Relaxed structures: amorphous SiO2/HfO2 with an oxide layer of 50% W and 50% Yb

Each slab has the added oxide between SiO2 below and HfO2 above. Learned potentials melted, quenched and relaxed it. DFT then relaxed only its middle, for up to 12 steps.

A slab (Hf24O114Si24W4Yb4), relaxed in r2SCAN:
170
Lattice="10.5 0 0 0 10.5 0 0 0 30" pbc="T T F"
O 9.397 2.346 5.235
O 8.346 4.826 5.242
O 0.727 4.237 5.269
Si 9.644 3.925 5.637
O 1.41 1.772 5.705
O 10.32 10.194 5.726
O 6.551 6.678 5.849
O 3.377 3.662 5.912
Si 10.37 1.303 6.021
Si 1.814 3.294 6.115
O 2.364 9.515 6.23
Si 7.235 5.285 6.359
O 6.019 4.172 6.504
O 4.699 8.564 6.454
Si 0.819 9.331 6.681
O 4.219 6.012 6.774
Si 5.361 7.169 6.841
Si 4.443 4.417 6.896
O 0.429 7.787 7.009
O 9.6 4.135 7.224
Si 3.451 9.07 7.358
O 9.992 1.498 7.603
O 1.483 3.366 7.713
O 7.773 5.666 7.868
O 2.749 7.837 8.196
O 0.869 9.965 8.181
Si 0.24 4.218 8.342
O 4.112 3.984 8.421
Si 1.226 7.245 8.358
O 5.928 7.349 8.368
O 4.053 10.207 8.361
O 0.948 5.666 8.454
Si 10.428 0.563 8.856
Si 7.319 6.796 8.943
O 8.233 8.14 8.967
O 9.043 0.052 9.483
Si 4.901 0.222 9.634
O 4.841 1.822 9.599
O 6.422 10.15 9.556
Si 4.063 3.22 9.829
O 10.477 3.673 9.827
Si 7.883 9.502 9.807
O 0.853 7.731 9.875
O 0.823 1.222 9.997
O 2.564 3.1 10.446
O 7.158 6.236 10.459
Si 0.992 2.691 10.7
O 4.979 4.077 10.859
O 4.21 10.295 11.026
Si 1.236 7.733 11.436
O 7.996 9.085 11.352
O 2.174 8.972 11.873
O 2.023 6.408 11.963
Si 6.794 6.45 12.018
O 0.492 2.58 12.193
O 10.35 7.954 12.207
O 5.513 7.43 12.251
Si 3.279 10.035 12.309
Si 5.152 4.038 12.464
Si 8.869 8.445 12.561
O 6.427 5.057 12.809
O 8.034 7.054 12.881
O 5.36 2.596 13.081
O 3.801 4.693 13.081
O 2.697 0.76 13.159
Si 2.771 5.893 13.317
O 4.423 9.506 13.457
Yb 10.441 1.21 13.662
Si 4.956 7.96 13.706
O 8.921 9.624 13.655
O 3.613 7.098 14.031
Yb 4.538 1.241 14.323
O 1.625 5.321 14.305
O 8.661 1.927 14.393
O 9.428 4.953 14.607
O 6.114 7.954 14.833
O 0.694 2.637 15.166
O 6.457 0.785 15.264
Yb 7.548 5.568 15.409
O 8.95 7.504 15.379
Yb 7.683 9.416 15.383
Si 7.539 2.037 15.535
W 0.396 4.609 15.535
O 10.428 0.335 15.714
O 7.008 3.54 15.706
O 4.064 2.226 16.131
O 2.107 4.093 16.635
W 10.308 1.773 16.787
O 0.393 5.953 16.773
O 8.335 1.38 16.93
O 9.875 3.597 16.865
O 0.634 8.532 16.959
W 9.638 7.67 17.075
O 4.714 4.753 17.346
W 3.546 3.406 17.376
O 8.24 6.046 17.355
O 8.412 9.029 17.383
O 1.413 1.453 17.638
O 9.843 1.809 18.929
O 3.659 2.152 18.865
O 9.986 7.141 19.031
O 6.39 9.745 19.039
O 2.862 4.46 19.077
O 6.364 6.968 19.149
O 6.477 1.704 19.181
O 6.501 4.498 19.187
O 9.992 4.632 19.232
O 2.99 6.949 19.174
O 10.005 9.865 19.217
O 3.029 9.967 19.152
Hf 8.15 0.396 19.281
Hf 1.2 0.341 19.391
Hf 8.154 5.646 19.358
Hf 4.777 5.694 19.417
Hf 4.825 0.414 19.52
Hf 1.208 5.689 19.472
Hf 6.517 3.08 20.625
Hf 9.953 3.101 20.575
Hf 3.015 8.347 20.617
Hf 6.466 8.313 20.605
Hf 3.021 3.114 20.672
Hf 9.947 8.385 20.664
O 8.175 9.447 20.775
O 1.338 1.658 20.902
O 8.246 4.142 20.889
O 1.261 4.188 20.9
O 4.705 4.219 20.854
O 1.262 9.373 20.879
O 4.749 9.439 20.925
O 8.296 1.608 21.008
O 8.252 6.92 21.027
O 4.682 1.652 21.117
O 1.156 6.881 21.069
O 4.721 6.914 21.099
O 2.99 2.792 22.718
O 6.49 2.793 22.719
O 9.984 2.795 22.721
O 2.989 8.043 22.73
O 6.491 8.045 22.732
O 9.982 8.047 22.733
O 2.991 0.265 22.916
O 6.492 0.265 22.919
O 9.991 0.267 22.919
O 2.992 5.518 22.922
O 6.494 5.518 22.924
O 9.992 5.52 22.926
Hf 1.241 1.381 23.201
Hf 4.743 1.38 23.202
Hf 8.241 1.383 23.204
Hf 1.242 6.633 23.216
Hf 4.744 6.632 23.215
Hf 8.241 6.636 23.219
Hf 2.992 4.043 24.304
Hf 6.493 4.042 24.307
Hf 9.992 4.044 24.308
Hf 2.992 9.298 24.311
Hf 6.492 9.298 24.313
Hf 9.991 9.3 24.314
O 1.241 2.75 24.672
O 4.742 2.749 24.674
O 8.24 2.75 24.679
O 1.245 5.19 24.738
O 4.742 5.189 24.737
O 8.243 5.191 24.739
O 1.239 8.004 24.686
O 4.741 8.003 24.687
O 8.239 8.004 24.694
O 1.243 10.445 24.733
O 4.74 10.445 24.733
O 8.242 10.447 24.735

A slab (Hf24O114Si24W4Yb4), relaxed in r2SCAN:
170
Lattice="10.5 0 0 0 10.5 0 0 0 30" pbc="T T F"
O 9.19 0.723 5.22
O 6.332 1.3 5.199
O 3.861 0.31 5.362
O 1.359 10.039 5.446
O 3.289 8.157 5.626
O 3.444 5.372 5.778
Si 7.74 1.018 5.973
Si 2.856 9.693 6.008
Si 10.483 0.13 6.091
Si 4.929 1.329 6.053
O 4.402 2.863 6.133
Si 3.821 6.833 6.405
O 5.456 6.79 6.422
Si 3.469 4.04 6.728
O 7.414 4.981 6.692
O 1.947 3.514 6.778
O 8.003 7.577 6.788
O 7.447 10.14 6.755
O 9.841 3.925 6.926
O 0.426 1.409 6.961
O 7.867 2.301 6.96
O 9.927 9.384 6.964
Si 6.879 6.454 7.117
Si 0.567 2.962 7.352
Si 8.284 3.799 7.388
Si 8.409 9.022 7.393
O 5.157 0.792 7.586
O 3.045 9.826 7.638
O 3.082 6.84 7.883
O 3.98 4.497 8.233
O 5.314 8.679 8.406
Si 4.472 10.071 8.412
O 6.716 6.516 8.736
O 0.556 2.949 8.97
O 8.104 3.951 8.979
O 8.279 9.181 8.985
Si 3.371 5.827 9.083
Si 5.739 7.509 9.567
O 8.37 1.352 9.662
O 1.969 5.809 9.921
O 4.477 6.56 10.009
O 4.221 10.48 9.963
Si 8.484 2.915 10.228
Si 8.046 10.333 10.166
O 0.744 0.53 10.411
Si 0.736 2.179 10.371
O 1.049 8.324 10.74
O 6.635 0.15 10.934
O 6.538 7.997 10.852
O 2.121 2.686 10.979
O 9.983 6.275 11.04
Si 1.039 6.668 10.966
O 9.899 2.777 11.058
Si 5.079 0.51 11.237
O 9.147 9.633 11.213
Si 0.335 9.706 11.254
O 7.549 3.488 11.399
O 4.664 2.082 11.459
Yb 8.265 7.27 11.792
Si 3.267 2.668 12.107
O 1.712 6.263 12.45
O 3.371 4.162 12.679
O 4.639 10.303 12.659
O 0.664 9.861 12.837
Si 7.882 4.094 12.88
O 7.276 5.647 12.893
O 2.807 1.609 13.256
O 9.389 4.268 13.391
Si 2.936 5.555 13.418
O 9.704 7.72 13.37
O 4.181 6.501 13.585
O 7.099 3.061 13.85
Yb 0.055 5.832 13.944
Si 10.352 9.073 14.023
W 3.738 0.276 14.272
Yb 6.003 6.352 14.524
O 7.132 8.243 14.554
O 9.161 9.946 14.637
O 2.015 5.327 14.768
O 3.845 9.123 14.998
O 4.888 1.284 15.141
O 0.913 8.573 15.146
O 5.097 4.088 15.19
O 2.162 0.419 15.428
Hf 6.518 2.572 15.586
O 7.218 0.665 15.937
W 7.721 9.422 15.864
O 7.534 5.631 15.995
O 10.128 5.879 16.052
O 8.412 3.11 16.27
W 2.049 9.383 16.543
O 4.924 6.164 16.603
Si 4.717 4.549 16.694
O 2.581 7.565 16.837
W 8.813 4.747 16.875
O 6.288 8.838 16.914
Yb 1.543 5.623 17.075
O 8.936 8.991 17.133
O 3.268 4.174 17.362
Hf 4.578 8.023 17.411
O 5.894 3.634 17.453
O 3.538 9.802 17.536
O 0.039 4.076 17.66
O 0.84 9.665 17.808
O 8.235 4.733 18.631
O 0.73 7.011 18.797
Hf 9.881 8.508 18.953
O 8.298 7.436 19.093
O 1.245 2.044 19.174
O 4.761 1.954 19.195
O 4.75 7.417 19.164
O 8.248 2.295 19.328
Hf 3.046 3.172 19.301
Hf 6.379 3.4 19.506
Hf 10.091 3.411 19.529
O 1.68 4.597 19.674
O 4.485 4.466 19.84
O 9.899 10.206 20.177
O 6.537 10.296 20.398
O 2.973 10.242 20.547
Hf 4.757 0.662 20.715
Hf 1.288 0.756 20.697
Hf 8.177 0.829 20.712
O 6.695 4.961 20.665
O 9.871 4.972 20.726
Hf 1.132 6.251 20.657
Hf 4.897 6.266 20.717
Hf 8.208 6.29 20.659
O 10.031 7.542 21.112
O 10.066 2.115 21.191
O 2.955 2.234 21.158
O 6.452 2.203 21.192
O 2.967 6.979 21.16
O 6.528 7.385 21.261
O 1.251 0.988 22.799
O 4.747 0.989 22.801
O 8.25 0.988 22.8
O 1.251 6.239 22.804
O 4.748 6.238 22.805
O 8.247 6.24 22.804
O 1.248 3.51 22.992
O 4.749 3.511 22.997
O 8.249 3.511 22.995
O 1.248 8.76 22.995
O 4.752 8.763 22.994
O 8.248 8.76 22.998
Hf 2.998 2.392 23.285
Hf 6.498 2.393 23.285
Hf 9.998 2.392 23.285
Hf 2.999 7.643 23.288
Hf 6.497 7.641 23.291
Hf 9.998 7.642 23.289
Hf 1.249 4.976 24.383
Hf 4.748 4.976 24.386
Hf 8.249 4.976 24.384
Hf 1.249 10.227 24.381
Hf 4.75 10.227 24.382
Hf 8.249 10.226 24.383
O 2.997 1.016 24.757
O 6.5 1.011 24.752
O 9.998 1.012 24.753
O 2.996 3.825 24.811
O 6.5 3.821 24.814
O 9.999 3.823 24.812
O 2.998 6.267 24.76
O 6.496 6.262 24.76
O 9.999 6.263 24.758
O 3 9.077 24.811
O 6.498 9.07 24.819
O 9.999 9.073 24.815

A slab (Hf24O114Si24W4Yb4), relaxed in r2SCAN:
170
Lattice="10.5 0 0 0 10.5 0 0 0 30" pbc="T T F"
O 3.067 4.83 5.311
O 5.625 4.54 5.431
O 4.667 7.1 5.379
O 2.52 8.545 5.506
O 5.421 1.825 5.692
O 1.335 2.779 5.721
Si 4.436 5.567 5.825
O 0.04 7.7 5.841
O 4.965 9.688 5.824
O 0.708 10.421 5.764
O 9.241 5.176 5.952
Si 4.02 8.399 6.115
O 3.071 0.876 6.212
O 7.597 3.036 6.19
Si 1.106 8.886 6.224
Si 1.522 1.25 6.326
Si 5.995 3.208 6.296
Si 2.011 4.146 6.353
Si 4.64 0.647 6.457
Si 10.241 6.297 6.619
O 1.077 5.396 6.807
Si 8.636 4.002 6.921
O 4.352 5.691 7.446
O 9.753 3.099 7.662
O 2.792 3.655 7.706
O 3.855 8.33 7.745
O 5.402 3.393 7.82
O 1.115 1.322 7.871
O 1.316 8.785 7.85
O 5.012 0.699 8.042
O 9.558 6.74 8.038
O 7.817 4.798 8.077
Si 4.153 4.334 8.305
Si 10.461 2.067 8.68
Si 2.661 8.774 8.768
Si 8.626 5.834 9.007
O 7.436 7.025 9.108
O 9.471 0.891 9.186
Si 5.655 0.397 9.547
O 2.641 10.092 9.63
O 3.824 4.841 9.794
O 2.586 7.43 9.753
O 6.086 9.33 9.79
O 0.501 2.933 9.948
O 7.038 1.189 9.972
Si 6.476 7.766 10.148
O 5.073 7.044 10.204
Si 3.653 6.378 10.403
Si 8.526 0.804 10.495
O 4.505 0.967 10.573
O 9.075 5.628 10.55
Si 3.054 0.339 10.993
O 8.561 9.877 11.244
O 1.808 1.298 11.43
Si 0.533 2.303 11.448
O 9.39 1.789 11.55
O 7.204 7.392 11.581
Si 8.54 6.486 11.889
O 3.373 6.155 11.968
O 3.259 9.783 12.191
O 9.556 7.687 12.372
O 6.892 2.912 12.634
Si 9.062 9.21 12.647
O 0.501 3.204 12.778
O 3.511 3.55 12.867
O 8.326 5.387 13.037
Si 3.657 5.195 13.231
Yb 8.778 3.178 13.314
O 10.246 10.139 13.289
O 4.777 0.993 13.462
O 5.382 8.906 13.493
Si 4.18 10.003 13.509
Hf 5.305 2.845 13.668
O 5.224 5.095 13.746
O 7.952 9.372 13.829
O 2.515 5.369 14.333
Yb 1.996 3.366 14.479
Si 6.589 8.873 14.586
O 8.691 1.38 14.701
Yb 7.001 5.508 14.854
O 3.371 9.872 14.892
W 10.133 0.244 15.111
O 0.954 1.378 15.112
O 6.886 7.456 15.197
O 8.798 4.156 15.311
O 6.383 2.829 15.433
O 3.858 3.119 15.642
O 0.339 9.049 15.589
O 6.162 9.913 15.808
O 0.886 3.886 16.298
Yb 7.301 1.218 16.515
O 5.798 5.073 16.618
Hf 4.12 9.905 16.686
O 9.343 0.223 16.889
W 9.766 4.181 16.89
O 9.122 6.079 16.852
W 5.095 3.493 16.976
O 3.142 8.214 17.127
Hf 1.296 8.754 17.25
O 2.252 0.136 17.25
O 4.997 1.26 17.281
O 9.079 2.612 17.497
O 6.507 2.861 18.222
O 4.029 4.049 18.349
O 7.794 8.176 18.302
O 0.196 7.499 18.464
O 10.269 4.787 18.649
W 8.851 6.778 18.588
O 7.386 0.279 18.864
O 0.516 9.921 18.897
O 4.117 10.013 18.937
Hf 9.407 0.912 19.03
O 7.658 5.494 19.028
Hf 2.237 0.722 19.18
Hf 5.535 1.162 19.33
O 0.723 2.023 19.379
O 3.597 1.969 19.824
O 8.881 2.513 20.145
O 5.763 7.825 20.212
Hf 7.366 3.913 20.348
O 2.28 7.694 20.28
Hf 7.352 9.005 20.281
Hf 0.22 3.771 20.354
Hf 4.034 3.86 20.399
O 9.102 7.572 20.399
Hf 0.497 8.555 20.418
Hf 4.016 8.662 20.447
O 5.83 2.584 20.653
O 9.215 10.182 20.726
O 2.123 4.532 20.769
O 5.622 5.021 20.866
O 2.156 10.16 20.877
O 5.742 10.262 20.882
O 9.161 4.873 20.976
O 0.426 3.75 22.488
O 3.923 3.748 22.49
O 7.423 3.749 22.488
O 0.424 9 22.486
O 3.923 8.998 22.488
O 7.424 8.999 22.485
O 0.426 1.027 22.681
O 3.925 1.026 22.682
O 7.424 1.026 22.681
O 0.425 6.276 22.682
O 3.924 6.275 22.685
O 7.425 6.275 22.681
Hf 2.174 5.162 22.974
Hf 5.674 5.162 22.973
Hf 9.175 5.162 22.972
Hf 2.174 10.413 22.971
Hf 5.674 10.413 22.97
Hf 9.175 10.413 22.97
Hf 0.425 2.498 24.071
Hf 3.925 2.498 24.072
Hf 7.425 2.498 24.071
Hf 0.425 7.75 24.071
Hf 3.926 7.748 24.072
Hf 7.425 7.748 24.069
O 2.172 3.793 24.448
O 5.674 3.794 24.447
O 9.174 3.791 24.444
O 2.172 9.043 24.445
O 5.675 9.044 24.444
O 9.173 9.042 24.442
O 2.176 1.351 24.496
O 5.675 1.352 24.496
O 9.174 1.351 24.495
O 2.175 6.602 24.497
O 5.676 6.603 24.495
O 9.175 6.601 24.496

A slab (Hf24O114Si24W4Yb4), relaxed in r2SCAN:
170
Lattice="10.5 0 0 0 10.5 0 0 0 30" pbc="T T F"
O 4.816 9.271 5.305
O 5.303 1.534 5.431
O 2.946 6.941 5.528
O 7.318 10.379 5.516
O 1.127 8.597 5.619
O 5.71 4.229 5.732
Si 5.718 0.02 5.879
O 1.994 0.681 5.948
O 5.503 6.865 6.013
Si 4.252 7.87 6.021
O 0.053 6.23 6.095
O 7.854 5.862 6.231
Si 1.434 7.113 6.214
O 9.991 10.393 6.222
Si 5.011 2.874 6.313
O 3.381 3.003 6.279
O 0.699 2.908 6.389
Si 1.025 9.971 6.447
Si 8.499 0.38 6.528
O 8.59 2.023 6.506
Si 6.28 5.552 6.519
Si 2.096 2.129 6.704
Si 9.253 5.872 7.063
Si 9.8 2.844 7.236
O 5.594 0.103 7.502
O 3.852 8.416 7.488
O 9.397 4.352 7.602
O 1.685 7.072 7.833
O 5.571 2.79 7.858
O 1.512 9.627 7.978
O 8.112 10.235 7.971
O 6.005 5.307 8.12
O 2.183 1.842 8.309
O 9.069 6.907 8.327
Si 2.499 8.381 8.369
O 10.091 1.973 8.572
Si 6.66 10.375 8.684
Si 5.738 3.947 8.997
Si 1.004 2.149 9.347
O 6.189 8.957 9.334
O 1.091 3.76 9.712
O 4.333 3.951 9.783
O 6.524 0.934 9.905
O 2.829 8.21 9.906
Si 9.056 7.021 9.987
O 6.875 3.793 10.177
O 9.576 5.536 10.278
O 7.555 7.263 10.635
O 1.142 1.253 10.665
O 9.336 3.04 10.738
Si 10.409 4.252 10.685
O 10.104 7.993 10.819
Si 6.321 8.336 10.82
Si 3.7 4.226 11.223
O 3.145 5.743 11.184
Si 3.223 7.373 11.232
Si 7.891 3.338 11.389
O 4.859 7.767 11.374
Si 6.514 0.709 11.53
O 2.78 3.014 11.722
O 6.834 9.607 11.765
Si 1.812 1.72 12.065
O 7.441 1.929 12.074
O 0.421 4.524 12.194
O 1.937 7.697 12.211
O 5.117 0.949 12.302
O 4.894 4.237 12.391
Si 0.281 7.905 12.355
O 8.251 4.488 12.537
O 2.73 0.484 12.591
Si 9.699 5.064 13.137
O 9.918 6.67 13.08
O 0.806 2.078 13.231
O 0.06 9.107 13.398
W 4.13 0.459 13.872
O 4.991 6.55 13.924
W 4.812 4.791 14.147
O 4.122 9.233 14.251
O 3.231 4.15 14.695
O 9.931 4.522 14.655
O 6.305 4.059 14.833
O 5.653 0.954 14.872
O 3.046 1.306 15.076
Yb 1.357 2.721 15.061
O 2.675 7.056 15.417
Yb 10.406 9.549 15.414
Yb 4.761 7.779 15.714
O 0.096 1.085 15.866
O 4.976 5.625 16.348
O 7.647 5.978 16.409
O 0.305 6.63 16.382
Hf 9.451 5.142 16.517
O 8.71 9.085 16.523
Hf 5.779 0.963 16.868
O 8.142 3.567 16.886
W 6.4 4.575 16.89
O 5.438 9.458 16.927
O 0.477 3.645 16.96
W 1.94 7.16 17.018
O 5.522 2.967 17.052
O 1.131 8.84 17.328
Yb 9.44 1.934 17.363
O 3.582 7.928 17.594
O 7.524 0.865 17.793
Hf 8.219 9.404 18.345
O 2.248 5.799 18.35
O 9.869 5.445 18.616
O 4.826 0.878 18.685
O 6.365 4.945 18.679
O 9.815 0.172 18.794
Hf 1.008 4.093 18.883
Hf 4.51 9.245 18.888
O 2.666 10.204 19.172
O 10.131 2.732 19.296
O 6.478 9.388 19.349
O 2.425 2.86 19.399
Hf 0.863 9.357 19.404
O 9.361 8.147 19.457
O 4.093 7.779 20.143
Hf 6.336 0.86 20.325
Hf 3.305 1.386 20.282
O 7.645 2.476 20.346
O 1.215 7.618 20.273
Hf 9.78 6.392 20.354
Hf 6.348 4.12 20.479
Hf 2.955 6.337 20.454
Hf 9.547 1.357 20.554
O 5.034 2.501 20.562
O 1.001 5.118 20.783
O 8.132 0.001 20.919
O 0.84 0.223 20.899
O 4.534 5.1 20.918
O 8.105 5.231 20.924
O 4.626 10.386 20.96
O 2.826 1.205 22.541
O 6.322 1.201 22.542
O 9.826 1.2 22.547
O 2.828 6.455 22.548
O 6.323 6.451 22.551
O 9.823 6.451 22.551
O 2.82 3.928 22.743
O 6.322 3.927 22.742
O 9.826 3.924 22.742
O 2.822 9.179 22.746
O 6.324 9.174 22.741
O 9.823 9.175 22.738
Hf 1.073 5.039 23.035
Hf 4.572 5.041 23.036
Hf 8.075 5.041 23.033
Hf 1.072 10.291 23.027
Hf 4.574 10.289 23.029
Hf 8.073 10.29 23.028
Hf 2.823 2.452 24.128
Hf 6.321 2.454 24.126
Hf 9.824 2.454 24.129
Hf 2.823 7.705 24.133
Hf 6.324 7.703 24.133
Hf 9.824 7.707 24.13
O 1.081 1.159 24.501
O 4.575 1.159 24.5
O 8.066 1.162 24.498
O 1.079 6.411 24.505
O 4.574 6.408 24.51
O 8.075 6.411 24.506
O 1.071 3.599 24.561
O 4.569 3.599 24.556
O 8.075 3.601 24.553
O 4.574 8.848 24.554
O 1.069 8.852 24.555
O 8.074 8.852 24.554

A slab (Hf24O114Si24W4Yb4), relaxed in r2SCAN:
170
Lattice="10.5 0 0 0 10.5 0 0 0 30" pbc="T T F"
O 3.835 1.949 5.311
O 5.42 7.312 5.31
O 4.566 9.791 5.394
O 7.179 9.641 5.472
O 4.214 4.76 5.558
O 2.009 0.063 5.745
O 2.869 7.014 5.849
O 0.617 8.298 5.802
O 9.753 10.49 5.803
O 0.619 5.64 5.938
Si 5.799 8.831 5.876
Si 3.579 0.453 5.955
Si 4.319 6.324 6.054
O 7.817 1.751 6.161
Si 3.627 3.347 6.157
Si 8.202 0.136 6.284
O 2.006 3.444 6.335
Si 0.658 9.84 6.3
O 9.778 3.491 6.445
Si 1.352 7.005 6.398
Si 0.667 4.243 6.768
Si 8.435 2.931 7.145
O 3.978 0.544 7.532
O 5.976 8.555 7.469
O 4.425 3.103 7.553
O 7.401 4.099 7.668
O 4.625 6.351 7.656
O 0.725 9.852 7.909
O 8.092 10.269 7.878
O 1.272 7.04 8.031
Si 4.677 1.736 8.391
O 0.771 4.534 8.366
O 8.822 2.155 8.512
Si 5.634 7.336 8.482
O 6.238 1.427 8.715
Si 7.788 0.97 8.927
O 6.863 6.361 8.932
Si 6.961 4.781 9.085
Si 1.502 5.751 9.083
Si 1.24 9.625 9.438
O 2.96 5.067 9.454
O 5.541 4.293 9.647
O 3.914 2.339 9.757
O 5.038 7.97 9.815
O 2.576 8.73 9.797
O 1.633 0.555 10.09
Si 4.025 3.964 10.07
O 8.059 4.543 10.226
O 10.485 8.956 10.255
O 0.616 6.057 10.359
O 7.866 0.619 10.512
Si 3.816 8.342 10.792
O 3.384 7.009 11.603
Si 1.629 0.87 11.699
O 3.945 4.293 11.69
Si 8.1 4.38 11.829
O 4.355 9.49 11.793
Si 7.401 1.277 11.933
Si 0.373 5.874 11.936
Si 10.459 8.837 11.876
O 0.618 2.052 11.96
O 8.181 2.737 12.026
O 5.777 1.315 12.118
O 9.557 4.988 12.27
O 3.101 1.136 12.363
Si 3.236 5.64 12.445
O 0.994 9.983 12.407
O 0.34 7.391 12.457
O 8.957 9.025 12.498
O 1.682 5.22 12.594
Si 4.495 0.346 12.723
O 6.866 4.807 12.733
O 8.117 0.714 13.263
Yb 9.869 2.152 13.571
Yb 5.227 4.029 13.811
O 4.014 5.63 13.825
O 4.783 0.181 14.273
W 8.835 9.569 14.322
O 1.184 3.09 14.363
O 9.034 3.708 14.726
O 9.928 8.337 14.924
O 9.922 0.445 15.002
O 7.309 9.38 15.199
O 3.858 3.141 15.463
O 8.595 6.412 15.632
O 6.335 4.349 15.688
W 2.042 3.16 15.882
W 8.156 4.732 15.87
Yb 5.507 10.218 16.3
O 1.447 1.671 16.689
O 1.454 4.611 16.724
O 4.232 8.652 16.837
Yb 10.36 7.402 16.969
O 1.205 9.043 17.027
Hf 10.312 0.221 17.135
O 5.912 1.653 17.171
O 8.844 1.456 17.336
Hf 5.125 3.533 17.328
O 8.808 4.472 17.472
O 4.032 5.181 17.496
O 9.121 9.097 17.497
Hf 2.897 8.672 18.143
O 3.242 0.216 18.283
O 3.529 2.833 18.403
O 6.578 3.737 18.605
O 1.597 6.852 18.591
O 6.417 10.048 18.607
O 9.338 6.79 18.748
Hf 7.462 1.678 18.807
Hf 2.605 5.029 18.831
O 0.836 0.418 18.897
O 6.764 6.928 18.953
O 1.338 3.255 19.103
Hf 7.944 8.663 19.158
W 2.428 1.557 19.291
Hf 7.885 5.148 19.433
O 8.714 0.172 19.676
O 8.756 3.041 19.74
O 4.15 8.568 19.816
O 3.894 5.678 20.104
Hf 0.172 6.904 20.387
Hf 5.295 10.296 20.392
Hf 5.341 6.893 20.456
O 3.584 1.195 20.6
O 6.471 1.372 20.627
Hf 10.466 3.543 20.559
O 9.292 8.454 20.629
Hf 10.399 10.202 20.583
O 9.387 5.279 20.743
O 1.339 5.182 20.814
O 1.268 8.675 20.835
O 1.063 1.623 20.931
O 6.547 8.731 20.916
O 6.644 5.353 20.951
O 0.125 3.4 22.568
O 5.37 3.416 22.567
O 0.129 6.903 22.57
O 5.374 6.905 22.567
O 0.122 10.409 22.563
O 5.372 10.403 22.56
O 2.649 3.41 22.767
O 7.899 3.409 22.762
O 2.652 6.907 22.763
O 7.904 6.903 22.756
O 2.649 10.408 22.755
O 7.896 10.405 22.766
Hf 1.534 1.657 23.049
Hf 6.787 1.657 23.049
Hf 1.536 8.658 23.047
Hf 6.785 8.652 23.048
Hf 1.536 5.158 23.054
Hf 6.783 5.158 23.052
Hf 9.369 6.903 24.15
Hf 4.12 10.407 24.143
Hf 9.372 10.404 24.148
Hf 4.12 3.409 24.153
Hf 9.37 3.405 24.151
Hf 4.121 6.908 24.152
O 0.163 1.652 24.522
O 5.412 1.659 24.515
O 0.163 5.153 24.524
O 5.414 5.16 24.527
O 0.164 8.66 24.517
O 5.414 8.658 24.52
O 2.973 1.656 24.574
O 8.223 1.658 24.576
O 2.972 5.161 24.584
O 8.222 5.158 24.578
O 2.973 8.661 24.574
O 8.223 8.65 24.576
